Relaxed structures: amorphous SiO2/HfO2 with an oxide layer of 50% Th and 50% Ti

Each slab has the added oxide between SiO2 below and HfO2 above. Learned potentials melted, quenched and relaxed it. DFT then relaxed only its middle, for up to 12 steps.

A slab (Hf24O112Si24Th4Ti4), relaxed in r2SCAN:
168
Lattice="10.5 0 0 0 10.5 0 0 0 29" pbc="T T F"
O 9.397 2.346 5.128
O 8.346 4.826 5.135
O 0.727 4.237 5.162
Si 9.644 3.925 5.53
O 1.41 1.772 5.598
O 10.32 10.194 5.619
O 6.551 6.678 5.742
O 3.377 3.662 5.806
Si 10.37 1.303 5.914
Si 1.814 3.294 6.008
O 2.364 9.515 6.123
Si 7.235 5.285 6.252
O 4.699 8.564 6.347
O 6.019 4.172 6.397
Si 0.819 9.331 6.574
O 4.219 6.012 6.667
Si 5.361 7.169 6.734
Si 4.443 4.417 6.789
O 0.429 7.787 6.902
O 9.6 4.135 7.117
Si 3.451 9.07 7.251
O 9.992 1.498 7.496
O 1.483 3.366 7.606
O 7.773 5.666 7.761
O 2.749 7.837 8.089
O 0.869 9.965 8.074
Si 0.24 4.218 8.236
O 4.112 3.984 8.314
O 0.948 5.666 8.347
Si 1.226 7.245 8.251
O 5.928 7.349 8.262
O 4.053 10.207 8.254
Si 10.428 0.563 8.749
Si 6.949 6.334 8.968
O 9.146 0.042 9.64
O 6.26 5.049 9.61
O 0.539 7.815 9.614
O 10.254 3.75 9.685
Si 4.843 4.329 9.735
O 0.801 1.407 9.845
Si 4.412 9.947 9.847
O 5.415 0.658 10.094
O 7.53 7.252 10.153
O 5.222 8.618 10.332
Si 0.693 2.821 10.643
O 3.925 5.362 10.559
O 5.211 3.102 10.694
O 3.097 9.974 10.762
O 2.139 3.502 10.873
Si 8.416 0.262 11.082
O 7.541 1.642 11.09
Si 5.906 1.741 11.149
Si 6.581 8.184 11.098
O 1.531 6.034 11.202
Si 0.629 7.361 11.166
Si 2.651 4.933 11.473
O 7.41 9.539 11.489
O 9.677 7.006 11.798
O 1.296 8.551 12.021
O 10.496 2.7 12.1
Si 2.464 9.658 12.227
O 9.376 0.181 12.39
O 6.303 7.536 12.546
O 5.377 1.433 12.644
O 1.751 0.553 12.684
O 3.176 4.886 12.986
Ti 0.184 1.224 13.143
Si 9.478 6.507 13.344
O 3.457 9.222 13.398
O 8.184 5.583 13.655
O 0.413 5.881 13.752
Th 5.189 5.924 13.902
Si 5.918 1.927 14.105
O 6.277 3.507 14.094
O 9.241 7.898 14.213
Th 7.347 9.217 14.341
O 7.143 0.934 14.484
Ti 1.82 5.26 14.765
O 3.297 6.584 14.784
O 0.128 1.301 14.937
O 5.567 8.22 15.061
O 4.776 1.619 15.229
O 2.489 3.528 15.182
O 10.241 3.828 15.346
Th 8.02 4.314 15.574
Th 3.296 8.729 15.605
O 1.073 8.576 15.695
Ti 3.234 2.149 16.024
O 5.766 5.487 15.971
O 2.395 0.583 16.075
Si 10.425 2.424 16.105
Ti 9.956 7.978 16.116
O 8.755 9.409 16.245
O 1.418 5.946 16.312
O 8.937 6.274 16.324
O 8.958 2.125 16.74
O 0.927 2.377 17.419
O 7.372 4.515 17.807
O 3.637 7.216 17.774
O 6.709 9.792 17.837
Hf 8.469 0.434 17.886
O 3.69 1.975 17.901
O 3.524 4.674 17.909
O 3.622 9.844 17.895
O 6.831 1.782 18.044
Hf 5.342 5.812 17.991
O 10.378 7.533 17.993
O 7.01 7.046 18.114
O 10.495 10.374 18.104
Hf 1.852 0.575 18.212
O 0.034 4.834 18.174
Hf 1.863 5.803 18.267
Hf 8.834 5.954 18.417
Hf 5.25 0.55 18.476
Hf 7.174 3.222 19.448
Hf 0.072 3.285 19.475
Hf 3.611 3.336 19.492
O 5.427 4.372 19.483
Hf 3.545 8.409 19.484
Hf 6.927 8.466 19.501
Hf 10.438 8.779 19.557
O 8.596 9.689 19.566
O 8.923 1.867 19.677
O 1.827 9.612 19.668
O 1.855 4.35 19.783
O 1.793 1.827 19.855
O 8.806 4.411 19.876
O 1.854 7.096 19.879
O 5.197 7.073 19.898
O 5.23 9.642 19.908
O 5.213 1.879 20.004
O 8.808 7.222 20.01
O 0.037 3.006 21.592
O 3.543 3.002 21.59
O 7.043 3.003 21.591
O 0.035 8.257 21.605
O 3.542 8.253 21.602
O 7.044 8.255 21.604
O 0.044 0.477 21.791
O 3.544 0.475 21.788
O 7.045 0.475 21.791
O 0.045 5.73 21.798
O 3.545 5.728 21.794
O 7.046 5.729 21.796
Hf 1.794 1.591 22.073
Hf 5.296 1.59 22.073
Hf 8.794 1.593 22.076
Hf 1.795 6.843 22.087
Hf 5.297 6.842 22.087
Hf 8.794 6.846 22.091
Hf 0.045 4.254 23.179
Hf 3.545 4.253 23.176
Hf 7.046 4.252 23.179
Hf 0.043 9.51 23.186
Hf 3.545 9.508 23.183
Hf 7.045 9.508 23.185
O 1.794 2.96 23.544
O 5.294 2.959 23.545
O 1.796 0.156 23.604
O 5.293 0.155 23.605
O 8.795 0.157 23.607
O 8.793 2.96 23.551
O 1.798 5.401 23.61
O 5.295 5.399 23.609
O 8.796 5.401 23.611
O 1.792 8.214 23.558
O 5.293 8.213 23.559
O 8.792 8.214 23.566

A slab (Hf24O112Si24Th4Ti4), relaxed in r2SCAN:
168
Lattice="10.5 0 0 0 10.5 0 0 0 29" pbc="T T F"
O 9.19 0.723 5.046
O 6.332 1.3 5.026
O 3.861 0.31 5.189
O 1.359 10.039 5.272
O 3.289 8.157 5.452
O 3.444 5.372 5.605
Si 7.74 1.018 5.8
Si 2.856 9.693 5.835
Si 10.483 0.13 5.917
Si 4.929 1.329 5.879
O 4.402 2.863 5.959
Si 3.821 6.833 6.232
O 5.456 6.79 6.249
O 7.414 4.981 6.519
O 1.947 3.514 6.604
Si 3.469 4.04 6.555
O 8.003 7.577 6.615
O 7.447 10.14 6.582
O 0.426 1.409 6.787
O 7.867 2.301 6.787
O 9.841 3.925 6.753
O 9.927 9.384 6.791
Si 6.879 6.454 6.943
Si 0.567 2.962 7.179
Si 8.284 3.799 7.214
Si 8.409 9.022 7.22
O 5.157 0.792 7.413
O 3.045 9.826 7.465
O 3.082 6.84 7.71
O 3.98 4.497 8.06
O 5.314 8.679 8.233
Si 4.472 10.071 8.239
O 6.716 6.516 8.563
O 0.556 2.949 8.797
O 8.104 3.951 8.806
O 8.279 9.181 8.812
Si 3.414 5.781 8.907
Si 5.714 7.492 9.356
O 3.91 10.342 9.749
O 4.473 6.575 9.821
O 1.428 0.862 9.877
O 2.3 5.308 9.961
Si 0.631 2.215 10.188
Si 8.279 3.195 10.23
O 1.738 8.728 10.293
O 6.953 2.288 10.428
Si 8.549 9.279 10.404
Si 2.413 10.214 10.442
O 9.533 2.174 10.536
O 9.06 7.767 10.825
O 6.354 7.904 10.79
O 9.946 9.951 10.993
O 7.375 10.218 11.008
O 1.421 3.171 11.244
O 8.42 4.363 11.346
Ti 0.251 8.355 11.336
Si 1.742 4.766 11.386
O 0.315 5.603 11.515
Si 6.844 1.141 11.571
O 2.527 0.022 12.025
O 5.329 1.017 12.09
Si 9.558 4.955 12.327
Si 5.903 7.759 12.36
O 4.542 8.575 12.54
O 2.559 5.048 12.744
O 7.714 1.614 12.835
O 5.91 6.21 12.894
O 0.623 8.219 13.116
Hf 4.141 10.411 13.101
O 8.832 6.139 13.168
O 10.053 3.886 13.431
O 7.022 8.267 13.489
Ti 7.34 6.21 14.072
Th 8.837 2.331 14.457
Si 1.013 7.962 14.636
O 0.32 0.983 14.773
O 5.318 9.99 14.81
O 3.042 0.463 14.899
O 2.606 8.244 14.889
O 7.284 4.409 14.952
Th 2.615 5.03 14.966
O 4.661 4.289 15.069
O 8.373 0.049 15.168
O 0.7 6.443 15.175
Si 1.773 1.366 15.385
O 2.013 2.947 15.388
Hf 7.077 9.091 15.418
O 7.921 7.141 15.601
O 0.125 8.796 15.707
Si 5.989 4.012 15.902
Hf 3.899 9.193 16.044
O 5.393 7.822 16.054
O 6.122 2.467 16.42
Hf 9.931 0.025 16.571
O 9.178 1.941 16.689
O 3.389 6.516 16.896
O 1.555 0.854 16.953
Th 9.672 6.973 17.13
O 5.923 5.069 17.173
O 8.515 9.101 17.321
O 6.041 10.038 17.258
Ti 5.228 6.673 17.516
Ti 5.883 1.242 17.792
O 0.957 5.747 17.884
O 7.98 3.955 18.103
O 3.54 8.923 18.055
O 3.425 3.618 18.154
O 0.668 8.36 18.305
O 0.404 3.141 18.436
Hf 2.167 2.126 18.538
O 6.874 7.327 18.512
O 4.253 1.082 18.647
Hf 8.976 2.353 18.641
Hf 2.359 7.099 18.596
O 9.993 0.453 18.662
O 7.303 1.014 18.93
Hf 7.366 9.262 19.082
O 4.428 6.336 19.195
O 9.393 6.068 19.347
Hf 0.412 4.751 19.704
O 1.986 0.516 19.794
Th 7.352 5.231 19.759
Hf 0.412 9.636 19.831
Hf 3.767 9.931 19.83
Hf 3.778 4.514 19.871
O 2.104 5.79 20.123
O 9.011 8.895 20.217
O 5.626 9.202 20.166
O 2.131 3.271 20.313
O 9.161 3.568 20.332
O 5.613 3.791 20.27
O 2.248 8.55 20.283
O 0.368 1.756 21.916
O 3.864 1.757 21.918
O 7.367 1.757 21.917
O 0.368 7.008 21.92
O 3.865 7.006 21.921
O 7.364 7.008 21.921
O 0.365 4.278 22.109
O 3.866 4.279 22.113
O 7.366 4.279 22.111
O 0.366 9.528 22.111
O 3.869 9.531 22.11
O 7.365 9.528 22.114
Hf 2.115 3.161 22.401
Hf 5.616 3.162 22.402
Hf 9.116 3.161 22.401
Hf 2.117 8.411 22.404
Hf 5.615 8.41 22.407
Hf 9.116 8.411 22.405
Hf 0.367 0.496 23.497
Hf 3.868 0.496 23.499
Hf 7.367 0.494 23.5
Hf 0.366 5.744 23.499
Hf 3.865 5.745 23.502
Hf 7.366 5.745 23.5
O 2.115 1.785 23.874
O 5.617 1.779 23.869
O 9.116 1.781 23.87
O 2.113 4.593 23.928
O 5.617 4.59 23.931
O 9.117 4.591 23.929
O 2.116 7.035 23.877
O 5.613 7.03 23.877
O 9.116 7.032 23.874
O 2.117 9.845 23.927
O 5.615 9.839 23.936
O 9.117 9.841 23.932

A slab (Hf24O112Si24Th4Ti4), relaxed in r2SCAN:
168
Lattice="10.5 0 0 0 10.5 0 0 0 29" pbc="T T F"
O 3.067 4.83 5.092
O 5.625 4.54 5.212
O 4.667 7.1 5.16
O 2.52 8.545 5.287
O 5.421 1.825 5.472
O 1.335 2.779 5.501
O 0.708 10.421 5.544
Si 4.436 5.567 5.606
O 0.04 7.7 5.621
O 4.965 9.688 5.604
O 9.241 5.176 5.732
Si 4.02 8.399 5.896
O 3.071 0.876 5.993
O 7.597 3.036 5.971
Si 1.106 8.886 6.004
Si 1.522 1.25 6.107
Si 5.995 3.208 6.077
Si 2.011 4.146 6.134
Si 4.64 0.647 6.238
Si 10.241 6.297 6.399
O 1.077 5.396 6.588
Si 8.636 4.002 6.702
O 4.352 5.691 7.226
O 9.753 3.099 7.442
O 2.792 3.655 7.487
O 3.855 8.33 7.526
O 5.402 3.393 7.601
O 1.316 8.785 7.631
O 1.115 1.322 7.652
O 5.012 0.699 7.822
O 9.558 6.74 7.819
O 7.817 4.798 7.858
Si 4.153 4.334 8.085
Si 10.461 2.067 8.46
Si 2.661 8.774 8.548
Si 8.626 5.834 8.787
O 9.467 1.021 9.156
Si 4.586 0.427 9.378
O 7.445 6.788 9.433
O 3.198 10.049 9.357
O 4.238 4.482 9.648
O 2.409 7.543 9.591
O 0.62 2.928 9.688
O 9.554 5.34 10.003
O 4.102 1.721 10.241
O 4.875 7.519 10.226
O 5.789 10.205 10.208
Si 8.744 1.311 10.616
Si 6.379 7.002 10.613
O 7.707 2.444 10.681
Si 3.396 7.315 10.848
O 8.341 10.297 11.146
Si 4.675 4.783 11.156
Si 0.567 2.768 11.283
O 6.08 5.546 11.304
Si 6.809 9.836 11.425
Si 9.931 5.598 11.537
O 3.442 5.816 11.566
O 6.886 8.196 11.595
O 10.095 1.534 11.71
Si 3.643 2.119 11.744
O 2.086 2.696 11.836
O 0.716 6.615 11.774
O 0.101 4.166 12.034
O 4.455 3.52 12.12
O 2.821 8.206 12.056
O 0.465 9.339 12.18
O 8.729 6.053 12.465
Si 1.267 8.011 12.542
O 6.426 0.029 12.813
O 3.762 1.045 12.886
Ti 9.788 10.19 13.349
Th 2.028 4.965 13.623
O 8.723 8.803 13.576
Ti 7.965 7.132 13.776
O 6.221 6.783 14.043
O 1.239 7.521 14.085
Si 6.867 0.483 14.309
O 8.477 0.708 14.464
O 6.18 1.931 14.642
O 3.527 6.089 14.603
O 0.322 10.235 14.846
O 2.699 3.272 14.884
O 8.41 4.016 14.919
Th 3.92 1.302 15.126
O 8.639 6.738 15.343
O 6.142 9.925 15.284
O 0.702 4.894 15.361
Ti 5.144 6.085 15.35
O 3.406 9.618 15.51
O 5.585 4.331 15.719
Ti 7.107 3.304 15.808
O 0.053 2.452 16.025
Th 1.54 8.539 16.161
Hf 9.416 5.194 16.294
Hf 9.629 0.896 16.419
O 4.989 7.327 16.629
Hf 1.671 3.502 16.703
O 7.8 1.732 16.873
Hf 5.144 9.272 16.928
O 2.522 1.665 16.953
O 0.106 6.807 17.173
O 4.976 0.89 17.291
O 7.704 4.407 17.341
O 0.01 9.703 17.346
O 2.983 4.778 17.549
O 3.281 9.578 17.95
O 0.007 4.356 18.009
O 6.892 9.588 18.009
O 10.174 1.36 18.595
O 7.272 6.7 18.636
Hf 3.329 1.225 18.757
Th 6.755 1.305 18.889
O 4.684 2.734 19.09
Hf 0.114 6.517 19.131
O 1.453 8.059 19.246
O 1.964 2.802 19.288
Hf 7.16 4.885 19.254
Hf 3.433 4.35 19.406
O 5.136 8.081 19.423
Hf 10.431 9.849 19.37
O 8.21 2.957 19.547
O 9.325 8.092 19.477
Hf 10.24 3.132 19.559
Hf 7.209 8.398 19.553
Hf 3.346 8.717 19.709
O 1.878 0.058 19.963
O 4.884 0.197 19.964
O 5.222 5.241 19.961
O 9.019 5.362 20.009
O 1.694 5.455 20.022
O 8.508 10.464 20.007
O 3.445 4.073 21.62
O 6.945 4.074 21.618
O 10.448 4.075 21.619
O 3.445 9.323 21.618
O 6.947 9.324 21.616
O 10.447 9.325 21.617
O 3.447 1.351 21.812
O 6.946 1.351 21.811
O 10.448 1.352 21.812
O 3.447 6.6 21.815
O 6.948 6.6 21.811
O 10.447 6.601 21.812
Hf 1.696 0.238 22.102
Hf 5.196 0.238 22.101
Hf 8.697 0.238 22.1
Hf 1.696 5.487 22.104
Hf 5.197 5.487 22.103
Hf 8.697 5.487 22.103
Hf 3.447 2.823 23.203
Hf 6.947 2.823 23.202
Hf 10.448 2.823 23.201
Hf 3.448 8.073 23.203
Hf 6.948 8.073 23.199
Hf 10.447 8.075 23.202
O 1.698 1.676 23.626
O 5.197 1.677 23.626
O 8.696 1.676 23.625
O 1.694 4.118 23.578
O 5.196 4.119 23.578
O 8.697 4.117 23.575
O 1.697 6.927 23.628
O 5.198 6.928 23.625
O 8.697 6.926 23.627
O 1.695 9.368 23.576
O 5.198 9.369 23.575
O 8.695 9.367 23.573

A slab (Hf24O112Si24Th4Ti4), relaxed in r2SCAN:
168
Lattice="10.5 0 0 0 10.5 0 0 0 29" pbc="T T F"
O 4.816 9.271 5.137
O 5.303 1.534 5.263
O 7.318 10.379 5.348
O 2.946 6.941 5.36
O 1.127 8.597 5.451
O 5.71 4.229 5.564
Si 5.718 0.02 5.71
O 1.994 0.681 5.78
O 5.503 6.865 5.845
O 0.053 6.23 5.927
Si 4.252 7.87 5.853
Si 1.434 7.113 6.046
Si 5.011 2.874 6.145
O 3.381 3.003 6.111
O 7.854 5.862 6.063
O 9.991 10.393 6.054
O 0.699 2.908 6.22
O 8.59 2.023 6.338
Si 1.025 9.971 6.279
Si 8.499 0.38 6.36
Si 6.28 5.552 6.351
Si 2.096 2.129 6.536
Si 9.253 5.872 6.895
Si 9.8 2.844 7.067
O 5.594 0.103 7.334
O 3.852 8.416 7.319
O 9.397 4.352 7.434
O 5.571 2.79 7.69
O 1.685 7.072 7.665
O 1.512 9.627 7.809
O 8.112 10.235 7.803
O 6.005 5.307 7.952
O 2.183 1.842 8.141
O 9.069 6.907 8.158
Si 2.499 8.381 8.201
O 10.091 1.973 8.404
Si 6.66 10.375 8.515
Si 5.738 3.947 8.828
O 6.28 8.924 9.082
Si 0.973 1.811 9.251
O 6.67 0.954 9.682
O 4.353 4.113 9.661
Si 9.249 7.369 9.72
O 2.883 8.205 9.744
O 9.825 8.888 9.743
O 6.918 3.709 9.924
O 0.855 0.475 10.161
O 1.101 3.038 10.285
O 7.827 7.418 10.527
Si 6.524 8.335 10.538
O 10.124 6.409 10.666
Si 10.204 10.05 10.814
O 5.263 7.525 11.018
Si 3.613 7.623 11.079
O 8.872 0.491 11.152
Si 7.27 0.68 11.159
Si 4.064 4.552 11.205
O 3.392 6.016 11.225
Si 6.828 3.588 11.563
O 6.67 9.666 11.558
Si 1.423 3.386 11.829
O 3.022 3.562 11.938
O 6.75 1.961 11.978
O 5.464 4.36 12.004
Si 0.18 6.237 12.2
O 3.464 8.791 12.189
O 0.061 9.413 12.243
O 0.604 4.678 12.287
O 8.066 4.1 12.407
O 1.469 7.19 12.365
O 0.932 2.242 12.851
O 9.727 6.537 13.482
Ti 1.82 8.642 13.48
Th 5.269 9.336 13.832
O 1.919 10.471 13.85
O 6.92 7.774 14.014
Th 8.955 9.294 13.991
O 7.199 10.474 14.055
Si 1.063 1.282 14.172
Th 8.846 3.291 14.365
O 9.99 1.008 14.508
O 3.252 8.058 14.55
O 4.44 0.667 14.718
O 0.567 8.284 14.808
O 0.062 4.277 15.232
O 1.863 2.048 15.391
O 8.233 5.511 15.45
O 5.319 5.903 15.562
Hf 10.252 6.428 15.56
Ti 6.935 6.771 15.596
O 1.785 6.012 15.889
O 8.706 8.077 15.908
Ti 3.581 1.235 16.107
Hf 3.634 6.853 16.058
O 5.257 8.466 16.114
O 8.124 2.812 16.329
O 4.134 2.946 16.457
Th 1.595 3.861 16.995
O 2.308 0.349 17.43
O 4.63 0.293 17.509
O 7.022 7.259 17.545
O 10.115 5.189 17.598
O 0.042 7.634 17.605
O 3.51 5.395 17.716
O 3.199 8.093 17.682
Ti 5.289 8.992 17.842
O 10.116 10.161 17.832
Hf 8.629 8.662 17.897
O 6.976 9.883 17.874
Hf 8.662 3.709 17.977
O 6.737 4.582 18.031
Hf 1.422 9.126 18.097
O 0.042 2.638 18.192
Hf 4.844 3.804 18.169
O 2.943 2.826 18.746
Hf 3.436 0.985 19.181
O 8.289 2.125 19.184
O 5.358 2.202 19.226
O 5.149 7.568 19.209
Hf 10.099 1.03 19.302
Hf 6.836 6.217 19.293
Hf 10.412 6.333 19.323
Hf 6.766 0.787 19.365
Hf 3.275 6.575 19.391
O 8.617 7.467 19.483
O 1.554 7.744 19.634
O 1.587 5.173 19.7
O 1.534 10.483 19.75
O 8.639 4.969 19.78
O 4.967 5.096 19.834
O 5.037 10.16 19.831
O 8.563 10.203 19.843
O 3.313 0.946 21.441
O 6.809 0.943 21.442
O 10.314 0.942 21.447
O 3.316 6.196 21.448
O 6.811 6.193 21.451
O 10.311 6.192 21.451
O 3.308 3.67 21.643
O 6.81 3.668 21.642
O 10.314 3.665 21.642
O 3.309 8.921 21.646
O 6.812 8.915 21.641
O 10.311 8.916 21.638
Hf 1.561 4.781 21.935
Hf 5.06 4.783 21.936
Hf 8.563 4.782 21.933
Hf 1.56 10.033 21.927
Hf 5.062 10.03 21.929
Hf 8.56 10.031 21.928
Hf 3.31 2.193 23.028
Hf 6.809 2.195 23.026
Hf 10.311 2.196 23.029
Hf 3.31 7.446 23.032
Hf 6.812 7.444 23.033
Hf 10.311 7.448 23.03
O 1.568 0.9 23.401
O 5.062 0.9 23.4
O 8.554 0.903 23.398
O 5.061 6.15 23.41
O 1.567 6.153 23.405
O 8.563 6.152 23.406
O 1.559 3.34 23.461
O 5.057 3.34 23.456
O 8.562 3.342 23.453
O 1.557 8.593 23.455
O 5.062 8.59 23.454
O 8.562 8.594 23.454

A slab (Hf24O112Si24Th4Ti4), relaxed in r2SCAN:
168
Lattice="10.5 0 0 0 10.5 0 0 0 29" pbc="T T F"
O 3.835 1.949 5.109
O 5.42 7.312 5.108
O 4.566 9.791 5.191
O 7.179 9.641 5.269
O 4.214 4.76 5.356
O 2.009 0.063 5.543
O 2.869 7.014 5.647
O 0.617 8.298 5.6
O 9.753 10.49 5.601
O 0.619 5.64 5.735
Si 5.799 8.831 5.674
Si 3.579 0.453 5.752
Si 4.319 6.324 5.851
O 7.817 1.751 5.958
Si 3.627 3.347 5.955
Si 8.202 0.136 6.081
O 2.006 3.444 6.133
Si 0.658 9.84 6.097
O 9.778 3.491 6.243
Si 1.352 7.005 6.195
Si 0.667 4.243 6.565
Si 8.435 2.931 6.943
O 3.978 0.544 7.33
O 5.976 8.555 7.267
O 4.425 3.103 7.351
O 7.401 4.099 7.466
O 4.625 6.351 7.454
O 0.725 9.852 7.706
O 8.092 10.269 7.676
O 1.272 7.04 7.829
Si 4.677 1.736 8.189
O 0.771 4.534 8.164
O 8.822 2.155 8.31
Si 5.634 7.336 8.28
O 9.246 5.885 8.439
O 6.238 1.427 8.513
Si 7.788 0.97 8.724
Si 7.829 5.131 8.652
Si 0.346 5.993 8.719
O 6.863 6.361 8.73
Si 1.28 9.6 9.211
O 2.538 8.586 9.495
O 5.081 8.031 9.597
O 4.003 1.787 9.678
O 1.758 0.478 9.943
O 7.544 4.311 10.013
O 0.001 8.968 9.953
O 7.88 0.57 10.278
O 0.543 6.391 10.267
Si 3.82 8.45 10.495
Si 3.153 0.846 10.69
Si 0 7.75 11.009
O 5.066 5.089 11.068
O 4.022 9.986 11.055
Si 6.603 4.563 11.315
O 8.925 7.59 11.377
O 3.71 7.318 11.642
O 6.587 3.122 12.047
O 2.941 1.611 12.098
Th 7.176 1.058 12.248
O 7.425 5.634 12.217
Si 4.105 5.834 12.206
O 0.808 8.12 12.334
O 6.445 8.2 12.334
Si 7.734 7.206 12.38
O 2.67 5.149 12.598
O 9.242 1.211 12.869
O 0.424 3.36 13.35
O 5.037 5.665 13.545
Si 2.704 1.546 13.713
Si 10.335 1.939 13.818
O 8.164 7.523 13.934
O 1.179 1.001 14.013
Ti 1.638 4.626 14.035
O 0.256 5.81 14.231
Ti 6.108 8.371 14.242
O 6.311 10.272 14.178
O 3.75 0.504 14.383
O 3.004 3 14.385
Th 10.425 8.028 14.367
O 4.384 8.247 14.41
O 5.753 2.223 14.46
Hf 5.064 4.124 14.885
Si 5.238 0.773 14.984
O 9.485 2.159 15.222
O 3.173 5.27 15.359
O 6.741 4.773 15.808
O 1.484 7.706 16.011
O 0.969 4.095 16.113
Th 9.1 4.777 16.118
O 6.329 7.87 16.061
O 10.135 9.76 16.055
O 9.377 6.993 16.306
Th 3.766 7.367 16.393
O 5.32 0.463 16.534
Ti 9.557 0.902 16.641
O 4.595 3.806 16.824
Ti 2.601 4.106 16.898
O 8.087 3.405 17.599
Hf 0.175 8.069 17.56
O 8.038 0.871 17.664
O 0.225 1.735 17.669
O 3.074 8.995 17.703
O 2.622 5.639 17.925
Hf 7.136 7.656 17.894
Hf 6.2 4.368 18.061
O 2.684 2.713 18.244
O 7.878 5.78 18.17
O 5.216 6.327 18.248
O 8.792 8.871 18.16
Hf 6.08 0.326 18.369
O 5.946 8.914 18.701
O 5.987 2.373 18.845
O 10.473 6.528 18.791
O 0.662 9.328 19.113
Hf 8.23 2.388 19.374
O 4.358 0.456 19.463
Hf 0.86 2.432 19.452
Hf 2.739 9.551 19.483
O 9.892 3.795 19.576
O 4.795 4.281 19.7
Hf 3.519 5.791 19.684
Hf 3.997 2.43 19.835
O 9.805 1.092 19.934
Hf 9.044 5.731 19.871
Hf 9.248 9.645 19.967
O 7.435 0.48 20.123
O 7.462 4.203 20.144
O 2.095 0.948 20.201
O 2.27 4.082 20.234
O 2.749 7.647 20.184
O 8.11 7.62 20.207
O 0.571 2.414 21.788
O 5.817 2.429 21.786
O 0.575 5.917 21.789
O 5.82 5.919 21.787
O 0.568 9.422 21.782
O 5.819 9.417 21.779
O 3.096 2.424 21.986
O 8.345 2.423 21.981
O 3.098 5.921 21.982
O 8.35 5.917 21.976
O 3.096 9.422 21.974
O 8.342 9.419 21.986
Hf 1.98 0.671 22.268
Hf 7.233 0.671 22.268
Hf 1.983 4.172 22.274
Hf 7.229 4.172 22.271
Hf 1.983 7.672 22.266
Hf 7.232 7.666 22.268
Hf 4.566 2.423 23.372
Hf 9.817 2.418 23.37
Hf 4.568 5.922 23.372
Hf 9.816 5.917 23.369
Hf 4.566 9.421 23.363
Hf 9.819 9.418 23.367
O 0.61 0.666 23.742
O 5.859 0.673 23.735
O 0.609 4.167 23.744
O 5.86 4.174 23.746
O 0.61 7.673 23.736
O 5.86 7.672 23.739
O 3.419 0.67 23.794
O 8.67 0.672 23.795
O 3.419 4.175 23.803
O 8.668 4.172 23.798
O 3.419 7.675 23.793
O 8.67 7.664 23.795
